Relaxed surfaces of La9Al5S21 (R3)

Miller indices refer to the conventional cell with roughly a = 17.8 Å, c = 18.0 Å. A slab's termination, or an adsorbate's site, needn't be the most stable one. Unless it was free, the lattice is the bulk crystal's, which may come from another functional.

A (10-11) slab (10 Al, 18 La and 42 S atoms), relaxed in r2SCAN with the first 25 atoms held:
70
Lattice="11.8724 0 0 -1.1891 11.8127 0 0 0 27.4602" pbc="T T F"
S -0.085 4.289 11.728
S 6.753 5.722 11.806
Al 7.459 8.247 11.756
S 1.668 7.517 12.245
S 9.644 7.639 12.333
La 10.75 1.812 12.819
Al 0.978 5.581 13.188
La 4.402 6.773 13.194
S 2.96 10.741 13.216
La 5.815 11.269 13.191
S -0.59 11.304 13.251
S 5.866 2.123 13.652
S 6.635 8.585 13.92
S 2.795 4.531 13.999
La 3.054 1.483 14.285
S 9.076 3.889 14.397
La 0.727 9.011 14.489
La 8.707 6.721 14.919
S 9.404 0.353 14.961
S -0.157 6.206 15.02
Al 6.976 3.424 15.066
S 0.416 2.219 15.358
S 6.024 5.423 15.402
Al 10.499 11.609 15.515
S 3.087 7.784 15.64
S 9.108 0.358 7.664
S 10.834 3.698 8.211
S 6.847 4.696 8.575
La 6.504 10.359 9.01
Al 9.944 1.812 9.088
S -0.497 7.376 9.103
S 7.83 7.859 9.388
La 2.156 7.596 9.524
La 1.352 3.249 9.601
Al 5.926 6.35 9.745
S 1.477 10.326 9.695
S 3.643 5.127 9.791
La 9.419 5.422 10.075
S 11.748 0.9 10.155
S 5.938 0.202 10.43
S 4.827 8.292 10.488
La 10.639 9.719 10.606
La 5.803 3.103 10.756
S 8.683 2.547 10.869
Al 2.653 11.526 11.133
S 3.132 1.856 11.334
S 7.926 10.586 11.376
S 9.963 9.157 15.976
S 5.071 11.006 16.138
S 1.015 11.193 16.269
S 3.313 2.675 16.932
La 10.089 3.024 16.931
La 2.049 5.381 16.957
Al 4.321 9.042 17.094
S 7.147 2.611 17.285
La 7.817 10.468 17.331
S 9.134 5.81 17.649
S 6.345 8.147 17.58
S 11.313 0.45 17.873
La 4.8 0.662 18.093
Al 10.226 7.707 18.075
Al 1.43 1.994 18.169
La 6.224 5.384 18.196
S 0.521 7.557 18.27
S 0.281 3.812 18.652
S 3.255 9.838 18.898
La 0.282 10.251 18.893
S 3.797 5.798 18.987
S 9.406 9.203 19.454
S 2.495 0.912 19.807

A (10-11) slab (10 Al, 18 La and 42 S atoms), relaxed in r2SCAN with the first 27 atoms held:
70
Lattice="11.8724 0 0 -1.1891 11.8127 0 0 0 29.1561" pbc="T T F"
S 6.753 5.722 12.048
S 1.668 7.517 12.486
S 9.644 7.639 12.575
La 10.75 1.812 13.061
Al 0.978 5.581 13.43
La 4.402 6.773 13.436
La 5.815 11.269 13.433
S 2.96 10.741 13.458
S -0.59 11.304 13.493
S 5.866 2.123 13.894
S 2.795 4.531 14.241
S 6.635 8.585 14.162
La 3.054 1.483 14.527
S 9.076 3.889 14.639
La 0.727 9.011 14.731
S 9.404 0.353 15.202
La 8.707 6.721 15.161
Al 6.976 3.424 15.308
S -0.157 6.206 15.262
S 0.416 2.219 15.6
S 6.024 5.423 15.644
Al 10.499 11.609 15.757
S 3.087 7.784 15.882
S 10.117 9.275 16.249
S 5.001 11.042 16.367
S 0.977 11.359 16.575
La 2.024 5.276 16.999
S 4.996 7.954 7.802
S 8.939 0.458 7.914
S 10.7 3.83 8.583
S 6.925 4.54 8.708
Al 6.437 6.633 8.805
La 6.392 10.303 9.163
Al 9.798 1.867 9.343
S 8.178 7.883 9.511
La 1.282 3.287 9.848
La 2.968 7.804 9.81
S 1.403 10.212 9.966
S 3.426 5.106 10.229
S 11.644 0.942 10.364
S 5.858 0.301 10.58
La 9.173 5.243 10.641
La 5.64 3.232 11.049
La 10.596 9.961 11.104
S 8.568 2.478 11.198
S 5.087 8.665 11.285
Al 2.637 11.513 11.354
S 3.014 1.814 11.592
S 7.92 10.577 11.58
S -0.18 4.362 11.963
Al 7.427 8.212 12.013
La 10.041 2.918 17.186
S 3.365 2.738 17.269
Al 4.311 9.077 17.301
S 7.132 2.625 17.536
S 9.365 5.734 17.597
La 7.856 10.297 17.561
S 6.206 8.06 17.975
S 11.209 0.393 18.129
Al 1.39 1.831 18.342
La 4.649 0.524 18.393
La 6.892 5.369 18.705
S 0.38 3.748 18.782
La 0.054 9.923 18.951
S 0.352 7.126 19.05
S 3.117 9.668 19.075
Al 10.005 6.903 19.503
S 9.324 9.07 19.696
S 2.333 0.666 19.991
S 8.63 5.658 20.752

A (02-21) slab (20 Al, 36 La and 84 S atoms), relaxed in r2SCAN with the first 72 atoms held:
140
Lattice="15.9271 0 0 -6.1908 14.6747 0 0 0 31.4281" pbc="T T F"
La 8.816 8.627 12.182
S 11.389 10.057 12.227
La 7.819 1.436 12.41
S -2.43 13.243 12.434
S 12.664 3.57 12.497
La 0.26 2.167 12.859
S 8.043 11.361 12.933
S 4.554 12.102 12.881
Al -2.769 8.99 13.04
S 10.422 6.142 13.136
S -0.837 10.128 13.131
S 13.907 0.335 13.319
Al 10.312 3.725 13.311
S 6.568 7.161 13.271
La 4.396 9.175 13.409
S 1.091 13.416 13.392
S 5.167 1.694 13.647
La -5.211 12.522 13.595
S 10.546 1.271 13.689
La 5.215 4.662 14.133
S 2.395 3.843 14.259
Al 2.8 12.314 14.28
S 8.128 3.602 14.359
La 13.437 5.655 14.436
Al 12.892 2.013 14.595
S 0.175 6.923 14.581
S 1.797 0.346 14.864
La 6.407 12.988 14.934
S 2.221 10.235 14.952
La -1.27 13.903 15.097
S -1.094 3.16 15.224
S -3.135 8.358 15.168
S 9.133 8.812 15.168
Al 1.857 5.713 15.378
S 3.76 6.913 15.388
S 11.37 3.918 15.562
La 9.136 5.935 15.762
S 5.763 10.256 15.792
S -3.301 11.88 15.813
La -0.496 9.432 15.966
S 9.247 12.518 16.121
S 3.644 13.274 16.119
La 9.749 1.63 16.481
S 12.591 0.785 16.564
Al 7.443 9.082 16.645
S 7.008 0.799 16.714
La 2.364 2.392 16.871
S 4.897 3.8 16.93
Al -4.693 13.681 16.851
La 10.955 9.848 17.129
S -0.028 12.069 17.069
S 6.886 6.995 17.234
S -1.995 5.771 17.447
S 1.465 5.029 17.497
La 3.489 10.767 17.548
S -2.493 14.515 17.701
Al 6.568 2.679 17.869
S 8.467 3.906 17.932
La 14.031 2.814 18.053
S 10.491 7.09 18.074
S 1.613 8.58 18.084
Al -2.112 11.968 18.136
S 0.379 0.691 18.172
La 4.06 6.34 18.188
S -2.272 9.64 18.337
S 8.32 9.996 18.508
Al 12.225 5.966 18.883
S -4.606 12.207 18.87
S 5.672 12.414 18.889
La 8.451 13.07 18.875
La 0.853 13.91 19.226
S 9.616 0.666 19.271
S 4.179 9.779 8.016
S 1.046 3.474 8.22
La 6.776 8.812 8.627
S 13.355 4.845 8.771
La 0.894 0.831 9.067
S 1.577 7.171 9.058
S 5.057 6.627 9.24
Al -0.737 3.952 9.569
S 8.926 10.289 9.616
Al 3.404 8.339 9.683
S 6.707 13.286 9.8
La 4.267 11.843 10.014
S 8.409 6.718 10.053
La 2.885 4.818 10.155
S 14.667 1.837 10.278
S 5.94 0.29 10.382
S 3.185 14.375 10.487
La 11.416 5.453 10.565
Al 8.355 12.122 10.785
S 2.055 10.171 10.936
S 2.571 1.882 11.029
S 5.783 9.546 11.009
S 10.191 13.506 10.978
La 11.85 0.979 11.125
S 9.701 3.239 11.081
Al 6.439 6.163 11.066
La -0.01 12.258 11.203
S 5.717 4.09 11.406
S 0.257 4.738 11.484
La 0.507 7.73 11.658
Al 4.294 0.662 11.813
S -2.351 7.134 11.847
S 3.209 6.997 12.039
S 4.66 8.903 19.393
La -0.127 6.512 19.467
S 11.608 3.863 19.551
La 8.205 7.666 19.854
S 13.296 0.725 20.107
S 6.403 2.028 20.131
S 2.762 2.425 20.081
Al 5.183 14.212 20.128
S 2.477 11.559 20.224
Al 2.279 9.262 20.332
S -1.36 12.484 20.315
La 9.107 3.147 20.376
S -0.687 3.851 20.52
La -3.646 14.281 20.455
S 6.161 5.783 20.644
S 2.616 5.959 20.633
S -2.711 6.924 20.686
S 10.587 9.06 21.129
La -2.484 9.718 21.089
La 5.384 10.865 21.309
Al 1 2.831 21.487
S 0.338 8.61 21.516
Al 10.278 11.094 21.736
S 8.288 12.107 21.68
La 4.345 3.957 21.778
Al 5.358 7.389 22.221
S 0.55 0.716 22.258
S 7.093 8.762 22.319
S 5.028 13.676 22.315
S 3.554 8.934 22.444
S -3.897 12.029 22.539
La 7.691 14.658 22.618
La 1.956 6.693 23.115
S 1.903 3.834 23.309
S 4.635 5.994 23.816

A (01-12) slab (20 Al, 36 La and 84 S atoms), relaxed in r2SCAN with the first 61 atoms held:
140
Lattice="11.8724 0 0 0 17.6109 0 0 0 31.4059" pbc="T T F"
S 11.52 9.636 12.143
La 8.893 15.563 12.245
S 2.166 16.88 12.234
S 7.858 9.976 12.309
La 2.502 9.996 12.418
S 10.39 12.929 12.893
S 6.753 6.89 12.976
S 4.228 14.037 12.952
La 1.169 14.263 13.134
S 0.416 1.911 13.289
La 6.298 12.141 13.568
S 9.076 3.796 13.685
S 2.795 4.54 13.816
Al 6.976 3.004 13.874
Al 0.978 5.864 13.912
S 11.204 16.431 13.943
S 5.017 9.551 14.022
S 1.668 7.935 14.499
La 5.047 16.391 14.547
S 9.644 7.968 14.647
Al 7.459 8.805 14.622
S 1.525 11.708 14.569
S 7.435 14.671 14.587
Al 1.547 0 14.663
La 4.402 6.748 14.711
S 7.113 0.951 14.811
S 3.533 1.236 14.801
La 10.63 10.755 14.803
La 9.96 1.27 14.992
S 6.024 4.27 15.457
S 2.357 15.582 15.51
S 11.715 5.108 15.694
S 7.878 10.834 15.712
La 8.707 5.559 15.962
S 4.792 12.511 16.199
La 2.024 3.257 16.369
Al 2.708 11.73 16.447
S 10.486 13.332 16.436
S 6.635 7.615 16.461
Al 8.629 14.593 16.457
S 0.523 0.793 16.615
S 9.366 16.644 17.012
S 8.982 2.926 17.231
S 3.087 5.871 17.208
La 0.727 7.553 17.168
La 6.187 2.095 17.353
S 2.96 9.691 17.372
La 0.215 15.573 17.46
S 5.584 16.847 17.575
La 5.815 10.102 17.706
S 11.282 10.088 17.774
S 1.793 13.073 18.019
S 7.413 13.806 18.193
La 4.421 14.325 18.418
S 10.117 6.738 18.476
S 3.641 2.074 18.746
S 0.383 3.587 18.869
S 6.123 4.675 18.971
La 9.561 12.106 18.999
Al 10.125 2.877 19.133
Al 4.266 5.96 19.087
S 1.017 14.349 7.597
S 6.271 3.496 8.231
S 11.771 4.572 8.476
La 10.256 14.452 8.492
La 2.648 12.141 8.673
Al 4.304 2.892 8.779
Al 10.097 5.835 8.858
S 2.104 9.495 8.934
S 8.406 16.388 8.853
S 10.491 7.936 9.052
S 10.084 11.722 9.229
S 4.2 14.516 9.222
S 4.148 0.795 9.304
La 2.003 16.376 9.375
La 1.375 6.954 9.647
S 6.771 8.093 9.748
La 7.405 10.817 9.785
La 7.085 0.959 9.889
S 3.102 4.347 9.856
S 0.646 1.265 9.995
S 8.645 4.95 10.237
La 5.762 5.506 10.52
S 11.447 15.526 10.712
S 4.826 10.904 10.87
S 1.416 12.398 11.033
S 7.294 13.452 11.001
Al 5.366 14.661 11.11
La 10.843 3.273 11.154
Al 11.147 11.636 11.216
S 3.717 7.413 11.548
S 9.418 0.797 11.741
La 9.357 7.531 11.773
Al 5.661 8.758 11.764
S 6.119 16.693 11.794
Al 11.733 0.043 11.85
S 5.89 2.917 11.893
S 11.812 5.895 11.927
La 3.032 2.101 12.038
S 2.238 16.359 19.391
S 8.223 9.556 19.583
Al 4.688 0.061 19.685
S 5.03 7.977 19.672
Al 10.542 8.815 19.657
La 8.227 16.206 19.763
S 10.448 0.781 19.936
S 4.814 11.81 19.896
S 10.756 14.705 19.879
S 6.814 1.223 20.04
S 1.047 7.999 19.974
La 1.978 10.941 19.975
La 7.721 6.732 20.289
La 1.423 1.349 20.607
S 5.46 15.664 20.66
S 9.204 4.051 20.842
S 3.126 5.165 20.87
S 11.125 10.767 21.036
Al 0.762 15.265 20.97
La 0.073 5.322 21.204
La 5.453 3.581 21.497
S 7.984 12.681 21.514
S 1.912 13.487 21.573
S 10.169 7.756 21.894
S 4.202 0.741 22.034
Al 5.817 12.019 21.972
Al 0.617 8.535 22.211
Al 6.525 0.558 22.306
La 3.966 7.636 22.353
La 8.655 10.237 22.438
La 9.713 1.697 22.533
S 0.773 16.817 22.535
S 0.342 2.918 22.648
S 6.308 6.011 22.566
S 2.255 9.979 22.633
S 8.204 16.777 22.587
La 3.53 15.366 22.721
S 5.996 9.858 22.756
S 1.296 6.771 23.364
S 7.045 2.338 23.512
S 5.028 13.335 23.549

A (0001) slab (20 Al, 36 La and 84 S atoms), relaxed in r2SCAN with the first 53 atoms held:
140
Lattice="17.6109 0 0 8.8054 15.2514 0 0 0 28.7447" pbc="T T F"
S 18.801 8.513 12.923
S 15.583 9.964 12.923
S 18.449 12.026 12.923
S 18.342 1.785 13.126
S 9.985 13.726 13.126
S 24.505 14.992 13.126
S 10.116 3.445 13.335
S 6.731 4.769 13.335
S 9.569 7.038 13.335
La 3.348 0.466 13.382
La 15.533 2.666 13.382
La 7.535 12.119 13.382
La 7.615 1.977 13.457
La 12.092 5.606 13.457
La 6.71 7.669 13.457
La 16.314 7.168 13.566
La 20.857 10.545 13.566
La 15.661 12.79 13.566
Al 20.456 5.128 13.95
Al 11.824 10.223 13.95
Al 20.552 15.152 13.95
Al 8.805 5.084 14.551
S 5.903 0.029 14.795
S 9.676 0.188 14.809
S 13.07 1.505 14.806
S 3.574 3.179 14.806
S 14.634 5.098 14.795
S 4.131 6.778 14.809
S 12.61 8.285 14.809
S 5.879 10.125 14.795
S 9.772 10.567 14.806
Al 0 0 14.886
S 18.44 5.42 14.89
S 13.084 11.824 14.89
S 21.308 13.26 14.89
S 2.029 0.256 16.03
S 16.375 1.629 16.03
S 8.013 13.366 16.03
S 8.06 3.302 16.129
S 10.721 5.329 16.129
S 7.635 6.62 16.129
La 10.863 2.42 16.402
La 5.47 4.634 16.402
La 10.083 8.198 16.402
S 16.826 8.234 16.448
S 19.678 10.455 16.448
S 16.329 11.815 16.448
La 18.831 3.057 16.594
La 19.659 7.539 16.608
La 14.311 9.708 16.608
La 10.843 12.667 16.594
La 18.863 13.255 16.608
La 23.159 14.779 16.594
Al 11.794 0.013 8.154
Al 2.92 5.031 8.154
Al 11.703 10.207 8.154
S 18.435 5.332 8.522
S 13.011 11.871 8.522
S 21.386 13.299 8.522
S 9.719 0.383 8.593
S 13.111 1.658 8.63
S 3.686 3.068 8.63
S 4.278 6.643 8.593
S 12.42 8.225 8.593
S 9.619 10.526 8.63
La 18.778 3.052 10.329
La 19.534 7.606 10.282
S 16.806 8.274 10.262
La 14.431 9.783 10.282
S 19.654 10.417 10.262
S 16.373 11.812 10.262
La 10.865 12.715 10.329
La 18.868 13.114 10.282
La 23.19 14.737 10.329
S 2.054 0.33 10.429
S 16.298 1.614 10.429
La 10.914 2.418 10.353
La 5.443 4.59 10.353
La 10.06 8.243 10.353
S 8.064 13.308 10.429
S 8.067 3.118 10.501
S 10.877 5.427 10.501
S 7.472 6.707 10.501
Al 14.693 5.18 11.133
Al 23.389 10.135 11.133
Al 14.75 15.188 11.133
Al 8.805 5.084 11.177
Al 0 0 11.525
Al 17.611 10.168 11.515
S 5.156 1.892 11.693
S 13.394 3.519 11.693
S 20.509 5.055 11.719
S 13.853 7.072 11.734
S 22.171 8.462 11.734
S 7.866 9.84 11.693
S 11.734 10.214 11.719
S 16.808 14.97 11.734
S 20.589 15.233 11.719
S 16.742 4.88 11.761
S 22.624 12.059 11.761
S 13.466 13.563 11.761
Al 5.875 0.036 16.971
Al 14.642 5.07 16.971
Al 5.899 10.145 16.971
S 11.77 0.023 17.82
S 2.94 5.047 17.82
S 13.731 6.959 17.841
S 22.329 8.412 17.841
S 11.706 10.182 17.82
Al 17.611 10.168 17.789
S 16.772 15.132 17.841
S 4.982 1.938 17.855
S 13.441 3.346 17.855
S 16.718 4.821 17.884
Al 8.805 5.084 17.868
S 7.993 9.968 17.855
S 22.688 12.067 17.884
S 13.427 13.614 17.884
Al 0 0 18.81
S 9.948 3.405 19.098
S 6.781 4.934 19.098
S 9.688 6.912 19.098
La 16.174 7.245 19.29
S 18.754 8.493 19.27
S 15.589 10.015 19.27
La 20.86 10.384 19.29
S 18.489 11.995 19.27
La 15.798 12.873 19.29
S 18.52 1.913 19.406
La 7.353 2.111 19.386
La 12.106 5.312 19.386
La 6.957 7.828 19.386
S 10.008 13.507 19.406
S 24.304 15.082 19.406
La 3.504 0.271 19.517
La 15.624 2.899 19.517
La 7.288 12.081 19.517
S 5.929 0.056 20.832
S 14.598 5.106 20.832
S 5.89 10.089 20.832
